Relaxed surfaces of AgLiF6 (R-3)

Miller indices refer to the conventional cell with roughly a = 4.8 Å, c = 13.4 Å. A slab's termination, or an adsorbate's site, needn't be the most stable one. Unless it was free, the lattice is the bulk crystal's, which may come from another functional.

A (11-23) slab (10 Ag, 60 F and 10 Li atoms), relaxed in r2SCAN+rVV10:
80
Lattice="8.3886 0 0 -2.7962 10.2006 0 0 0 25.2979" pbc="T T F"
F 1.433 2.803 7.165
F 7.152 2.909 7.216
F -1.225 6.061 7.169
F 5.704 8.28 7.234
F -0.066 8.498 7.174
F 0.102 0.569 7.633
Li 6.768 4.548 8.151
Ag -1.287 7.608 8.271
Ag 0.117 2.271 8.383
F 0.049 4.094 9.079
F 5.405 4.001 9.24
F 0.117 6.863 9.332
F 4.139 9.127 9.302
F 1.505 9.231 9.32
F 2.794 4.068 9.375
F 5.878 6.652 9.398
F -1.349 9.135 9.37
Li 2.819 0.283 9.593
F 1.456 1.695 9.586
F 7.149 1.751 9.618
Li 1.414 5.461 9.624
F 2.8 6.865 9.627
F 4.142 1.737 9.699
Ag 4.157 3.436 10.535
Ag 2.825 8.553 10.498
F 4.224 5.145 11.343
F 5.651 0.032 11.365
F 0.1 0.113 11.418
F -1.25 5.274 11.393
Li 5.616 6.61 11.409
F 2.783 0.091 11.508
F 1.398 5.195 11.528
Li 7.014 1.442 11.586
F 5.533 2.84 11.682
F -0.012 2.936 11.749
F 1.488 7.938 11.722
F 4.165 7.894 11.661
F 2.879 2.857 11.791
F -1.388 7.985 11.841
Ag 0 4.599 12.649
Ag -1.398 9.699 12.649
F 1.388 1.213 13.457
F 0.012 6.262 13.549
F 5.509 6.341 13.507
F 4.224 1.304 13.637
F 6.901 1.26 13.576
F 2.856 6.358 13.616
Li 1.375 7.756 13.712
F 6.991 4.003 13.77
F 5.605 9.107 13.789
Li 2.773 2.588 13.889
F 1.25 3.924 13.905
F -0.1 9.085 13.88
F 2.738 9.166 13.933
F 4.164 4.053 13.955
Ag 5.563 0.645 14.799
Ag 4.232 5.762 14.763
F 4.247 7.461 15.599
F 5.589 2.333 15.67
Li 6.974 3.737 15.674
F 1.24 7.447 15.68
F -1.456 7.503 15.712
Li 5.569 8.915 15.705
F 1.349 0.063 15.928
F 2.51 2.546 15.9
F 5.595 5.13 15.923
F 4.25 0.071 15.996
F -0.117 2.336 15.966
F 4.088 10.168 15.978
F 2.984 5.197 16.058
F -0.049 5.104 16.219
Ag -0.117 6.928 16.915
Ag 1.287 1.59 17.027
Li 1.621 4.65 17.147
F -0.102 8.629 17.665
F 0.066 0.7 18.124
F 2.684 0.918 18.064
F 1.225 3.137 18.129
F 1.237 6.289 18.082
F -1.433 6.395 18.133

A (11-26) slab (7 Ag, 42 F and 7 Li atoms), relaxed in r2SCAN+rVV10:
56
Lattice="7.1711 0 0 -3.271 7.7246 0 0 0 26.9582" pbc="T T F"
F 0.736 4.708 7.097
F 1.646 2.226 7.241
F 3.095 4.194 8.235
Ag 1.313 3.585 8.474
F -0.471 2.957 8.675
F 0.569 0.217 8.847
Li 4.937 3.748 8.759
F -1.663 5.529 8.81
F 0.969 4.975 9.741
F 1.923 2.454 9.884
F -0.283 7.508 9.937
Ag -2.028 6.803 10.166
Li 1.526 6.721 10.312
F 3.405 6.073 10.363
F 5.446 0.887 10.49
F 4.438 3.34 10.528
F 0.884 0.356 11.508
F -1.352 5.62 11.507
F -0.304 2.905 11.576
Li 1.562 2.204 11.782
Ag 5.141 2.179 11.849
F 3.407 1.469 12.105
F 2.19 4.076 12.116
F 1.179 6.546 12.195
F 5.835 1.023 13.172
F 4.822 3.481 13.179
F 3.618 6.069 13.208
Li -1.698 5.354 13.479
Ag 1.887 5.354 13.479
F 1.21 1.96 13.787
F 0.157 4.639 13.75
F -1.047 7.227 13.779
F 2.596 4.162 14.763
F 1.585 6.632 14.842
F 3.639 1.515 14.853
Ag 1.905 0.804 15.11
Li 5.484 0.779 15.176
F 0.178 0.079 15.382
F -1.01 2.627 15.45
F -2.044 5.088 15.452
F -0.663 7.368 16.43
F 1.599 2.096 16.468
Li 2.248 3.987 16.646
F 0.37 4.636 16.595
Ag -1.368 3.905 16.792
F 4.057 3.2 17.021
F 5.123 0.529 17.074
F 2.806 5.733 17.218
F -0.694 2.766 18.112
F -1.733 5.179 18.149
Li -1.163 6.96 18.199
F 0.345 0.027 18.283
Ag 2.462 7.123 18.484
F 0.68 6.514 18.724
F 5.4 0.757 19.718
F 3.038 6 19.861
